Relaxed point defects in CaTeY4Sb4 (I4/m)

Each is one defect in a periodic cell, named by the atoms that it adds and removes. Nearby atoms may have rearranged, and its site needn't be the most stable one. Unless it was free, the lattice is the bulk crystal's, which may come from another functional.

One interstitial H atom (CaHSb4TeY4), relaxed in r2SCAN with the lattice free:
11
Lattice="-0.0139 -0.0237 6.227 5 -4.9189 -9.3325 4.9281 4.8888 9.3104" pbc="T T T"
Sb 4.038 -2.016 -3.207
Y 3.951 -1.95 -0.093
Sb 6.945 -1.105 -0.089
Y 6.904 -1.029 3.009
Y 3.034 0.89 3.176
H 2.681 -0.341 5.071
Y 6.083 1.837 6.139
Sb 3.09 1.084 6.338
Ca 4.953 4.829 9.249
Sb 5.975 1.864 9.265
Te 4.95 4.832 12.361
